Relaxed point defects in Ag2CdSiSe2S2 (C2)

Each is one defect in a periodic cell, named by the atoms that it adds and removes. Nearby atoms may have rearranged, and its site needn't be the most stable one. Unless it was free, the lattice is the bulk crystal's, which may come from another functional.

One Ag vacancy (Ag15Cd8S16Se16Si8), relaxed in r2SCAN:
63
Lattice="4.8849 0 -10.2661 -10.6186 0 -5.2223 -7.3274 11.3502 15.3992" pbc="T T T"
Si -6.934 0.106 -12.933
Cd -8.16 2.873 -10.36
Se -3.611 1.618 -9.514
S -7.715 1.285 -8.375
Si -9.387 0.074 -7.77
Si -2.886 2.904 -7.755
S -4.596 4.06 -7.171
S 1.979 1.269 -7.109
Ag -6.609 2.62 -6.508
Se -8.63 4.408 -6.081
Se -2.165 1.584 -6.02
Cd -10.585 2.789 -5.173
Cd -4.193 0.052 -5.133
Se 0.484 4.477 -4.318
Se -6.216 1.481 -4.185
Ag -8.057 5.596 -3.773
Ag -1.512 2.801 -3.733
S -10.082 1.132 -3.294
S -3.648 4.088 -3.242
S -10.121 6.965 -3.206
Si -5.327 2.892 -2.637
Si -11.809 5.769 -2.649
S -0.47 1.278 -2.014
S -6.993 4.107 -2.026
Ag -9.101 2.727 -1.645
Ag -2.562 5.588 -1.528
Ag -9.247 8.589 -1.449
Se -4.55 1.645 -0.862
Se -11.052 4.439 -0.937
Se -4.542 7.289 -0.905
Se -11.081 10.339 -0.786
Cd -6.522 5.699 -0.054
Cd -12.978 8.632 -0.068
Se -1.931 4.465 0.833
Se -8.479 7.292 0.781
Ag -10.481 5.648 1.388
Ag -3.961 8.429 1.448
Ag -3.95 2.831 1.462
S -12.586 6.96 1.906
S -6.049 9.761 1.942
S -6.085 4.108 1.955
Si -14.261 5.755 2.48
Si -7.769 8.616 2.534
S -9.424 9.864 2.93
S -2.852 6.971 3.189
Ag -4.993 5.69 3.62
Ag -11.454 8.55 3.557
Se -13.524 10.132 4.207
Se -7.025 7.29 4.264
Cd -8.993 11.346 4.968
Cd -9.015 5.698 5.053
Cd -15.477 8.545 5.06
Se -10.97 7.317 5.9
Se -4.433 10.119 5.983
Ag -6.43 8.461 6.611
Ag -12.931 11.312 6.55
S -8.542 9.801 7.034
Si -10.213 8.607 7.645
S -5.334 6.928 8.305
S -11.903 9.765 8.264
Ag -7.46 11.289 8.776
Se -6.848 10.118 11.11
Ag -9.897 11.308 13.925

One interstitial H atom (Ag12Cd6HS12Se12Si6, charge +1), loosely relaxed in r2SCAN:
49
Lattice="4.0881 -8.5126 5.1777 4.0881 8.5126 5.1777 -4.8849 0 10.2661" pbc="T T T"
H 0.998 0.404 1.296
S 0.273 1.375 1.934
Ag 1.509 -2.946 3.659
Ag 1.589 2.72 3.688
Se -0.458 -1.201 4.25
Cd 4.039 0.102 5.18
Cd 3.979 5.695 5.211
Se 2.009 -4.036 6.031
Se 2.041 1.62 6.053
Ag 0.099 -0.16 6.64
S 4.507 -1.58 7.102
S -1.984 1.226 7.079
S 4.558 4.084 7.112
Si 2.833 -2.736 7.737
Si 2.866 2.944 7.74
S 1.167 -1.577 8.393
S 1.229 4.163 8.36
Ag -0.926 2.906 8.568
Ag 5.596 -0.121 8.815
Ag -1.009 -2.781 8.983
Se 3.64 -4.115 9.394
Se 3.674 1.637 9.438
Se -3.045 -1.156 9.514
Cd 1.639 -5.603 10.331
Cd 1.681 0.109 10.3
Cd 1.669 5.736 10.378
Se -0.244 1.846 11.018
Se -0.34 -4.067 11.195
Se 6.078 -1.229 11.19
Ag -1.554 -0.279 11.447
Ag 4.116 -3.046 11.765
Ag 4.119 2.744 11.789
S 2.105 -1.566 12.251
S 2.141 4.184 12.388
Si 0.392 -8.382 12.886
Si 0.438 -2.733 12.888
Si 6.782 0.026 12.94
Si 0.454 2.976 12.894
S -1.272 -1.591 13.498
S 5.199 1.282 13.538
S -1.262 4.107 13.482
Ag 3.154 -0.153 14.034
Se 1.219 -4.018 14.613
Se 1.173 1.587 14.558
Cd -0.906 -5.431 15.25
Se 3.743 -1.231 16.384
Ag 1.748 2.723 16.871
Ag 1.733 -2.9 16.983
S 2.78 1.281 18.648

One interstitial H atom (Ag12Cd6HS12Se12Si6, charge -1), loosely relaxed in r2SCAN:
49
Lattice="4.0881 -8.5126 5.1777 4.0881 8.5126 5.1777 -4.8849 0 10.2661" pbc="T T T"
S 0.66 1.376 2.021
Ag 1.345 -2.777 3.819
Ag 1.551 2.805 3.881
Se -0.506 -0.987 4.095
Se 2.133 -4.014 6.055
Se 2.11 1.601 6.153
Ag 0.094 -0.262 6.487
S 4.549 -1.522 7.147
S -1.945 1.257 7.131
Si 2.726 -7.935 7.191
S 4.61 4.102 7.203
Si 2.871 -2.692 7.759
Si 2.923 2.948 7.821
S 1.195 -1.513 8.374
S 1.226 4.089 8.448
Ag -0.854 -2.944 8.845
Ag -0.895 2.738 8.852
Ag 5.59 -0.167 8.985
Se -2.843 -1.202 9.445
Se 3.628 -3.991 9.501
Se 3.721 1.707 9.577
Cd 1.788 5.938 10.233
Cd 1.674 -5.607 10.347
Cd 1.718 0.146 10.308
Se -0.332 -4.053 11.209
Se 6.196 -1.364 11.226
H 6.389 1.406 11.234
Se -0.318 1.624 11.204
Ag -2.281 -0.143 11.808
Ag 4.164 -2.982 11.94
Ag 4.163 2.941 12.065
S 2.046 4.225 12.249
S 2.105 -1.539 12.266
Si 0.44 -8.388 12.92
Si 0.438 -2.713 12.904
Si 0.437 2.986 12.887
S -1.252 4.12 13.528
S -1.259 -1.603 13.551
S 5.181 1.297 13.625
Ag 3.146 -0.155 14.068
Se 1.258 -4.001 14.61
Se 1.217 1.671 14.605
Cd -0.794 0.117 15.436
Cd -0.697 -5.575 15.517
Cd -0.716 5.734 15.492
Se 3.759 -1.22 16.41
Ag 1.745 -2.899 17.002
Ag 1.791 2.699 17.002
S 2.849 1.258 18.748

One interstitial H atom (Ag12Cd6HS12Se12Si6, atomic moments summing to 0.7 μB), loosely relaxed in r2SCAN:
49
Lattice="4.0881 -8.5126 5.1777 4.0881 8.5126 5.1777 -4.8849 0 10.2661" pbc="T T T"
S 0.607 1.315 1.958
Ag 1.494 2.74 3.84
Ag 1.371 -2.898 3.972
Se -0.505 -1.168 4.184
Cd 4.059 0.106 5.177
Se 2.164 -4.099 6.164
Se 2.095 1.615 6.166
Ag 0.136 -0.402 6.476
S 4.56 -1.535 7.131
S -1.871 1.21 7.071
S 4.562 4.204 7.244
Si 2.902 -2.69 7.802
Si 2.885 2.971 7.84
S 1.216 -1.524 8.42
S 1.187 4.108 8.45
Ag -0.901 2.7 8.807
Ag -0.806 -2.994 8.884
Ag 5.638 -0.079 8.862
Se -2.813 -1.211 9.403
Se 3.681 -3.975 9.538
Se 3.708 1.727 9.58
Cd 1.727 -5.583 10.345
Cd 1.691 0.18 10.326
Cd 1.711 5.85 10.329
H 6.294 1.593 10.999
Se -0.313 -4.094 11.24
Se 6.18 -1.31 11.159
Se -0.356 1.641 11.221
Ag -2.264 -0.19 11.787
Ag 4.152 -2.931 11.953
Si 6.741 0.705 12.096
Ag 4.106 2.856 12.159
S 2.092 -1.496 12.274
S 2.036 4.191 12.318
Si 0.478 -8.39 12.883
Si 0.45 -2.707 12.903
Si 0.399 2.97 12.926
S -1.28 -1.635 13.563
S 5.319 1.21 13.627
S -1.295 4.095 13.567
Ag 3.13 -0.034 14.044
Se 1.341 -3.957 14.608
Se 1.186 1.687 14.673
Cd -0.715 5.786 15.443
Cd -0.587 -5.512 15.482
Se 3.743 -1.186 16.37
Ag 1.779 -2.889 17.038
Ag 1.687 2.773 17.078
S 2.918 1.308 18.712
